Relaxed structures: P6/mmm TaB2(10-11) on Cmcm YGe(010)

8 cells of TaB2(10-11) on 6 of YGe(010), with [4-51-3] along [100]; the film is strained by +0.2% and −3.7% in the plane and +0.6% along its normal. The learned potential PET-MAD placed the film on the substrate, for up to three pairs of terminations. DFT then relaxed up to 6 Å on each side of the interface, with the rest of the substrate held and the rest of the film rigid, and the same atoms of each slab alone.

The interface (96 B, 36 Ge, 48 Ta and 36 Y atoms), relaxed in r2SCAN+rVV10:
216
Lattice="0 8.5527 0 -11.8267 -4.2763 0 0 0 40.32" pbc="T T F"
Ge -10.847 -0.001 6.659
Ge -6.905 -0.001 6.659
Ge -2.963 -0.001 6.659
Ge -10.847 4.275 6.659
Ge -6.905 4.275 6.659
Ge -2.963 4.275 6.659
Y -8.877 -2.139 6.888
Y -8.877 2.137 6.888
Y -4.934 2.137 6.888
Y -0.992 2.137 6.888
Y -4.934 6.414 6.888
Y -0.992 6.414 6.888
Y -10.842 -0.002 9.479
Y -6.9 -0.002 9.479
Y -2.958 -0.002 9.479
Y -10.842 4.274 9.479
Y -6.9 4.274 9.479
Y -2.958 4.274 9.479
Ge -8.871 -2.138 10.098
Ge -8.871 2.138 10.098
Ge -4.928 2.138 10.098
Ge -0.986 2.138 10.098
Ge -4.928 6.414 10.098
Ge -0.986 6.414 10.098
Ge -10.841 -2.138 11.869
Ge -6.899 -2.138 11.869
Ge -10.841 2.138 11.869
Ge -6.899 2.138 11.869
Ge -2.957 2.138 11.869
Ge -2.957 6.414 11.869
Y -8.87 0 12.444
Y -4.928 0 12.444
Y -0.986 0 12.444
Y -8.87 4.276 12.444
Y -4.928 4.276 12.444
Y -0.986 4.276 12.444
Y -10.841 -2.138 14.828
Y -6.899 -2.138 14.828
Y -10.841 2.138 14.828
Y -6.899 2.138 14.828
Y -2.957 2.138 14.828
Y -2.957 6.414 14.828
Ge -8.87 0 15.403
Ge -4.928 0 15.403
Ge -0.986 0 15.403
Ge -8.87 4.276 15.403
Ge -4.928 4.276 15.403
Ge -0.986 4.276 15.403
Ge -10.819 -0.001 17.221
Ge -6.899 -0.009 17.224
Ge -2.958 -0.011 17.163
Ge -10.833 4.268 17.172
Ge -6.896 4.266 17.211
Ge -2.954 4.265 17.185
Y -8.87 -2.143 17.808
Y -8.856 2.122 17.797
Y -4.931 2.136 17.782
Y -0.976 2.151 17.757
Y -4.931 6.396 17.765
Y -0.965 6.395 17.765
Y -2.894 0.042 20.133
Y -10.854 4.235 20.169
Y -6.824 0.01 20.303
Y -6.894 4.26 20.321
Y -3.018 4.263 20.261
Y -10.912 0.102 20.36
Ge -1.156 6.384 20.514
Ge -4.788 6.451 20.527
Ge -0.867 2.196 20.586
Ge -8.775 -2.152 20.674
Ge -8.912 2.051 20.675
Ge -4.828 2.134 20.712
B -7.831 2.277 22.528
B -9.374 4.941 22.476
B -4.968 5.421 22.453
B -0.45 5.991 22.507
B -3.458 2.746 22.552
B -10.845 -0.975 22.725
B -6.424 -0.44 22.744
B -2.002 0.082 22.658
Ta -2.848 6.523 22.91
Ta -11.751 -3.084 23.021
Ta -7.301 -2.526 23.027
Ta -8.766 0.097 22.989
Ta -4.355 0.63 23.03
Ta -10.201 2.778 23.023
Ta -1.348 3.786 23.001
B -11.088 0.632 23.149
Ta -5.769 3.283 23.059
B -8.103 3.868 23.134
B -3.677 4.365 23.087
B -0.709 7.588 23.14
B -9.626 -2.049 23.235
B -5.177 -1.527 23.204
B -6.661 1.162 23.187
B -2.238 1.676 23.169
B -2.713 4.872 24.616
B -8.629 -1.545 24.701
B -4.183 -1.029 24.672
B -10.102 1.136 24.665
B -5.671 1.659 24.698
B -1.246 2.195 24.687
B -11.581 3.804 24.668
B -7.149 4.348 24.655
Ta -2.086 0.042 25.038
Ta -7.991 2.201 25.042
Ta -3.558 2.73 25.044
Ta -9.482 4.867 25.03
Ta -5.034 5.39 25.025
Ta -0.599 5.928 25.014
Ta -10.955 -1.01 25.063
Ta -6.522 -0.482 25.068
B -2.938 6.448 25.339
B -11.824 -3.166 25.384
B -7.386 -2.63 25.384
B -8.867 0.048 25.365
B -4.424 0.569 25.378
B -10.344 2.715 25.38
B -5.912 3.246 25.396
B -1.481 3.785 25.365
B -10.822 -2.659 26.771
B -6.383 -2.127 26.77
B -7.872 0.558 26.766
B -3.428 1.087 26.765
B -9.348 3.226 26.761
B -4.908 3.762 26.763
B -0.484 4.302 26.76
B -1.952 6.96 26.756
Ta -8.731 -1.601 27.143
Ta -4.292 -1.069 27.134
Ta -10.215 1.073 27.134
Ta -5.769 1.607 27.142
Ta -1.333 2.14 27.132
Ta -11.696 3.735 27.136
Ta -7.26 4.279 27.135
Ta -2.817 4.816 27.129
B -11.07 -1.077 27.482
B -6.635 -0.542 27.482
B -2.2 -0.008 27.482
B -8.114 2.131 27.482
B -3.679 2.665 27.482
B -9.592 4.803 27.482
B -5.157 5.338 27.482
B -0.722 5.872 27.482
B -10.099 -0.583 28.873
B -5.664 -0.048 28.873
B -1.229 0.486 28.873
B -11.578 2.09 28.873
B -7.143 2.624 28.873
B -2.708 3.159 28.873
B -8.621 5.297 28.873
B -4.186 5.832 28.873
Ta -10.958 -2.735 29.222
Ta -6.523 -2.2 29.222
Ta -8.001 0.473 29.222
Ta -3.566 1.007 29.222
Ta -9.479 3.145 29.222
Ta -5.045 3.68 29.222
Ta -0.61 4.214 29.222
Ta -2.088 6.887 29.222
B -8.865 -1.676 29.567
B -4.43 -1.141 29.567
B -10.343 0.997 29.567
B -5.908 1.532 29.567
B -1.473 2.066 29.567
B -11.822 3.67 29.567
B -7.386 4.204 29.567
B -2.951 4.739 29.567
B -7.857 -1.174 30.963
B -3.422 -0.64 30.963
B -9.336 1.499 30.963
B -4.901 2.033 30.963
B -0.466 2.568 30.963
B -10.814 4.171 30.963
B -6.379 4.706 30.963
B -1.944 5.24 30.963
Ta -10.193 -0.651 31.291
Ta -5.758 -0.116 31.291
Ta -1.323 0.418 31.291
Ta -11.671 2.022 31.291
Ta -7.236 2.556 31.291
Ta -2.801 3.091 31.291
Ta -8.715 5.229 31.291
Ta -4.28 5.764 31.291
B -11.034 -2.785 31.638
B -6.598 -2.25 31.638
B -8.077 0.422 31.638
B -3.642 0.957 31.638
B -9.555 3.095 31.638
B -5.12 3.63 31.638
B -0.685 4.164 31.638
B -2.163 6.837 31.638
Ta -7.944 -1.233 33.278
Ta -3.509 -0.698 33.278
Ta -9.422 1.44 33.278
Ta -4.987 1.975 33.278
Ta -0.552 2.509 33.278
Ta -10.901 4.113 33.278
Ta -6.466 4.647 33.278
Ta -2.031 5.182 33.278
B -10.074 -2.304 33.499
B -5.639 -1.769 33.499
B -11.553 0.369 33.499
B -7.117 0.903 33.499
B -2.683 1.438 33.499
B -8.596 3.576 33.499
B -4.161 4.111 33.499
B -1.204 7.318 33.499
B -10.242 -0.669 33.718
B -5.807 -0.134 33.718
B -1.372 0.4 33.718
B -11.72 2.004 33.718
B -7.285 2.538 33.718
B -2.85 3.073 33.718
B -8.764 5.211 33.718
B -4.329 5.746 33.718

The strained slab of P6/mmm TaB2(10-11) alone (96 B and 48 Ta atoms), relaxed in r2SCAN+rVV10:
144
Lattice="0 8.5527 0 -11.8267 -4.2763 0 0 0 25.6" pbc="T T F"
B -10.907 -1.027 7.226
B -6.472 -0.492 7.228
B -2.037 0.042 7.228
B -7.95 2.18 7.228
B -3.516 2.715 7.227
B -9.429 4.852 7.227
B -4.994 5.387 7.227
B -0.559 5.922 7.227
B -9.623 -2.076 7.452
B -5.189 -1.541 7.457
B -11.102 0.598 7.451
B -6.667 1.132 7.461
B -2.231 1.666 7.457
B -8.145 3.804 7.46
B -3.71 4.339 7.457
B -0.753 7.546 7.467
Ta -11.746 -3.142 7.673
Ta -7.312 -2.607 7.673
Ta -8.79 0.065 7.673
Ta -4.354 0.599 7.674
Ta -10.268 2.737 7.674
Ta -5.833 3.272 7.674
Ta -1.398 3.807 7.673
Ta -2.877 6.48 7.674
B -8.637 -1.584 9.327
B -4.203 -1.049 9.327
B -10.116 1.089 9.327
B -5.681 1.623 9.326
B -1.246 2.158 9.326
B -11.595 3.761 9.325
B -7.16 4.296 9.326
B -2.724 4.831 9.326
Ta -10.956 -1.054 9.673
Ta -6.521 -0.52 9.673
Ta -2.086 0.015 9.673
Ta -7.999 2.153 9.674
Ta -3.564 2.688 9.674
Ta -9.477 4.826 9.673
Ta -5.042 5.36 9.673
Ta -0.607 5.895 9.673
B -11.812 -3.196 9.995
B -7.377 -2.661 9.996
B -8.855 0.012 9.996
B -4.42 0.546 9.996
B -10.334 2.684 9.996
B -5.899 3.219 9.996
B -1.463 3.753 9.995
B -2.942 6.426 9.996
B -10.806 -2.678 11.391
B -6.371 -2.144 11.391
B -7.849 0.529 11.391
B -3.414 1.064 11.391
B -9.327 3.202 11.391
B -4.892 3.736 11.391
B -0.457 4.271 11.391
B -1.935 6.943 11.391
Ta -8.712 -1.626 11.758
Ta -4.277 -1.091 11.758
Ta -10.19 1.047 11.759
Ta -5.755 1.582 11.758
Ta -1.321 2.116 11.758
Ta -11.669 3.72 11.758
Ta -7.234 4.254 11.758
Ta -2.799 4.789 11.758
B -11.051 -1.099 12.106
B -6.616 -0.564 12.106
B -2.181 -0.029 12.106
B -8.094 2.109 12.106
B -3.659 2.643 12.106
B -9.573 4.781 12.106
B -5.138 5.316 12.106
B -0.703 5.851 12.106
B -10.08 -0.605 13.497
B -5.645 -0.07 13.497
B -1.21 0.464 13.497
B -11.558 2.068 13.497
B -7.123 2.603 13.497
B -2.688 3.137 13.497
B -8.601 5.275 13.497
B -4.166 5.81 13.497
Ta -10.938 -2.756 13.846
Ta -6.503 -2.222 13.846
Ta -7.982 0.451 13.846
Ta -3.547 0.985 13.846
Ta -9.46 3.123 13.846
Ta -5.025 3.658 13.846
Ta -0.59 4.193 13.846
Ta -2.068 6.865 13.846
B -8.845 -1.697 14.191
B -4.41 -1.163 14.191
B -10.324 0.975 14.191
B -5.889 1.51 14.191
B -1.454 2.044 14.191
B -11.802 3.648 14.191
B -7.367 4.183 14.191
B -2.932 4.717 14.191
B -7.838 -1.196 15.587
B -3.403 -0.661 15.587
B -9.316 1.477 15.587
B -4.881 2.011 15.587
B -0.446 2.546 15.587
B -10.795 4.149 15.587
B -6.36 4.684 15.587
B -1.925 5.219 15.587
Ta -10.174 -0.673 15.915
Ta -5.739 -0.138 15.915
Ta -1.304 0.396 15.915
Ta -11.652 2 15.915
Ta -7.217 2.535 15.915
Ta -2.782 3.069 15.915
Ta -8.695 5.207 15.915
Ta -4.26 5.742 15.915
B -11.014 -2.807 16.262
B -6.579 -2.272 16.262
B -8.057 0.4 16.262
B -3.623 0.935 16.262
B -9.536 3.073 16.262
B -5.101 3.608 16.262
B -0.666 4.142 16.262
B -2.144 6.815 16.262
Ta -7.925 -1.254 17.902
Ta -3.49 -0.72 17.902
Ta -9.403 1.418 17.902
Ta -4.968 1.953 17.902
Ta -0.533 2.487 17.902
Ta -10.881 4.091 17.902
Ta -6.446 4.626 17.902
Ta -2.011 5.16 17.902
B -10.055 -2.326 18.123
B -5.62 -1.791 18.123
B -11.533 0.347 18.123
B -7.098 0.882 18.123
B -2.663 1.416 18.123
B -8.576 3.554 18.123
B -4.141 4.089 18.123
B -1.185 7.296 18.123
B -10.223 -0.691 18.342
B -5.788 -0.156 18.342
B -1.353 0.379 18.342
B -11.701 1.982 18.342
B -7.266 2.517 18.342
B -2.831 3.051 18.342
B -8.744 5.189 18.342
B -4.309 5.724 18.342

The interface (96 B, 36 Ge, 48 Ta and 36 Y atoms), relaxed in r2SCAN+rVV10:
216
Lattice="0 8.5527 0 -11.8267 -4.2763 0 0 0 40.32" pbc="T T F"
Y -10.849 0.006 6.676
Y -6.907 0.006 6.676
Y -2.965 0.006 6.676
Y -10.849 4.282 6.676
Y -6.907 4.282 6.676
Y -2.965 4.282 6.676
Ge -8.877 -2.134 7.114
Ge -8.877 2.143 7.114
Ge -4.935 2.142 7.114
Ge -0.993 2.143 7.114
Ge -4.935 6.419 7.114
Ge -0.993 6.419 7.114
Ge -10.846 -2.136 8.967
Ge -6.904 -2.136 8.967
Ge -10.846 2.14 8.967
Ge -6.904 2.14 8.967
Ge -2.961 2.14 8.967
Ge -2.961 6.416 8.967
Y -8.873 0.001 9.551
Y -4.931 0.001 9.551
Y -0.989 0.001 9.551
Y -8.873 4.277 9.551
Y -4.931 4.277 9.551
Y -0.989 4.277 9.551
Y -10.841 -2.138 11.928
Y -6.899 -2.138 11.928
Y -10.841 2.138 11.928
Y -6.899 2.138 11.928
Y -2.957 2.138 11.928
Y -2.957 6.414 11.928
Ge -8.87 0 12.503
Ge -4.928 0 12.503
Ge -0.986 0 12.503
Ge -8.87 4.276 12.503
Ge -4.928 4.276 12.503
Ge -0.986 4.276 12.503
Ge -10.841 0 14.311
Ge -6.899 0 14.311
Ge -2.957 0 14.311
Ge -10.841 4.276 14.311
Ge -6.899 4.276 14.311
Ge -2.957 4.276 14.311
Y -8.87 -2.138 14.886
Y -8.87 2.138 14.886
Y -4.928 2.138 14.886
Y -0.986 2.138 14.886
Y -4.928 6.415 14.886
Y -0.986 6.414 14.886
Y -10.848 -0.003 17.278
Y -6.915 -0.011 17.271
Y -2.967 -0.005 17.265
Y -10.861 4.289 17.274
Y -6.904 4.283 17.284
Y -2.953 4.272 17.282
Ge -8.892 -2.147 17.833
Ge -8.854 2.173 17.847
Ge -4.921 6.406 17.82
Ge -0.963 6.429 17.83
Ge -4.927 2.141 17.87
Ge -1.005 2.133 17.871
Ge -10.879 -2.171 19.599
Ge -6.998 -2.204 19.625
Ge -2.932 2.133 19.62
Ge -10.838 2.173 19.563
Ge -6.861 2.173 19.614
Ge -3.003 6.375 19.576
Y -4.966 -0.112 20.232
Y -8.814 0.003 20.199
Y -0.875 4.328 20.328
Y -1.11 -0.121 20.367
Y -8.936 4.25 20.398
Y -4.872 4.294 20.399
B -10.356 -3.351 22.542
B -2.963 0.413 22.504
B -5.909 5.726 22.546
B -1.468 6.263 22.515
B -7.388 -0.131 22.551
B -8.871 2.517 22.559
B -4.439 3.059 22.643
B -0.001 3.592 22.639
Ta -3.794 6.807 22.948
Ta -8.249 -2.251 22.969
B -6.118 -1.2 22.979
Ta -0.876 1.518 23.03
Ta -11.191 3.053 22.98
Ta -6.783 3.605 23.036
B -1.699 7.886 23.029
B -10.569 -1.752 23.065
Ta -9.757 0.404 23.075
Ta -5.316 0.976 23.062
B -7.624 1.463 23.081
B -3.183 1.997 23.101
B -9.099 4.138 23.076
Ta -2.364 4.142 23.069
B -4.667 4.674 23.112
B -0.235 5.202 23.094
B -5.156 -0.714 24.638
B -0.722 -0.177 24.633
B -8.122 4.642 24.649
B -9.593 -1.252 24.663
B -11.089 1.433 24.687
B -6.653 1.964 24.693
B -2.21 2.494 24.687
B -3.693 5.183 24.67
Ta -10.437 -3.398 25.001
Ta -7.474 -0.188 25.001
Ta -3.043 0.342 24.991
Ta -8.966 2.499 25.02
Ta -4.531 3.037 25.047
Ta -0.092 3.564 25.042
Ta -6.005 5.7 25.007
Ta -1.571 6.241 25.006
B -8.344 -2.325 25.339
B -11.311 3.026 25.345
B -3.916 6.77 25.336
B -9.829 0.344 25.352
B -5.39 0.877 25.353
B -0.953 1.411 25.35
B -6.878 3.561 25.356
B -2.441 4.095 25.357
B -11.782 -2.351 26.745
B -7.349 -1.812 26.74
B -8.826 0.861 26.748
B -4.389 1.391 26.746
B -10.307 3.536 26.742
B -5.877 4.074 26.747
B -2.914 7.277 26.739
B -1.441 4.608 26.751
Ta -9.694 -1.296 27.113
Ta -5.259 -0.76 27.113
Ta -0.824 -0.223 27.113
Ta -11.172 1.383 27.119
Ta -6.74 1.913 27.119
Ta -2.303 2.444 27.115
Ta -8.214 4.592 27.112
Ta -3.779 5.127 27.115
B -10.554 -3.439 27.461
B -7.597 -0.231 27.461
B -3.162 0.303 27.461
B -9.076 2.441 27.461
B -4.641 2.976 27.461
B -0.206 3.51 27.461
B -6.119 5.649 27.461
B -1.684 6.183 27.461
B -9.583 -2.945 28.852
B -11.061 -0.272 28.852
B -6.626 0.262 28.852
B -2.191 0.797 28.852
B -8.104 2.935 28.852
B -3.669 3.47 28.852
B -5.148 6.142 28.852
B -0.713 6.677 28.852
Ta -7.485 -1.889 29.201
Ta -8.963 0.783 29.201
Ta -4.528 1.318 29.201
Ta -0.093 1.853 29.201
Ta -10.441 3.456 29.201
Ta -6.006 3.991 29.201
Ta -1.571 4.525 29.201
Ta -3.05 7.198 29.201
B -9.827 -1.365 29.547
B -5.392 -0.83 29.547
B -0.957 -0.296 29.547
B -11.305 1.308 29.547
B -6.87 1.842 29.547
B -2.435 2.377 29.547
B -8.348 4.515 29.547
B -3.913 5.05 29.547
B -11.776 -4.071 30.942
B -8.819 -0.863 30.942
B -4.384 -0.329 30.942
B -10.297 1.809 30.942
B -5.862 2.344 30.942
B -1.427 2.878 30.942
B -7.341 5.017 30.942
B -2.906 5.551 30.942
Ta -9.677 -3.013 31.27
Ta -11.155 -0.34 31.27
Ta -6.72 0.194 31.27
Ta -2.285 0.729 31.27
Ta -8.198 2.867 31.27
Ta -3.763 3.402 31.27
Ta -5.242 6.074 31.27
Ta -0.807 6.609 31.27
B -7.56 -1.94 31.618
B -9.039 0.733 31.618
B -4.604 1.268 31.618
B -0.169 1.802 31.618
B -10.517 3.406 31.618
B -6.082 3.94 31.618
B -1.647 4.475 31.618
B -3.125 7.148 31.618
Ta -8.906 -0.922 33.258
Ta -4.471 -0.387 33.258
Ta -0.036 0.147 33.258
Ta -10.384 1.751 33.258
Ta -5.949 2.285 33.258
Ta -1.514 2.82 33.258
Ta -7.428 4.958 33.258
Ta -2.993 5.493 33.258
B -11.036 -1.993 33.478
B -6.601 -1.458 33.478
B -8.079 1.214 33.478
B -3.644 1.749 33.478
B -9.558 3.887 33.478
B -5.123 4.421 33.478
B -0.688 4.956 33.478
B -2.166 7.629 33.478
B -9.726 -3.031 33.697
B -11.204 -0.358 33.697
B -6.769 0.176 33.697
B -2.334 0.711 33.697
B -8.247 2.849 33.697
B -3.812 3.384 33.697
B -5.291 6.056 33.697
B -0.856 6.591 33.697
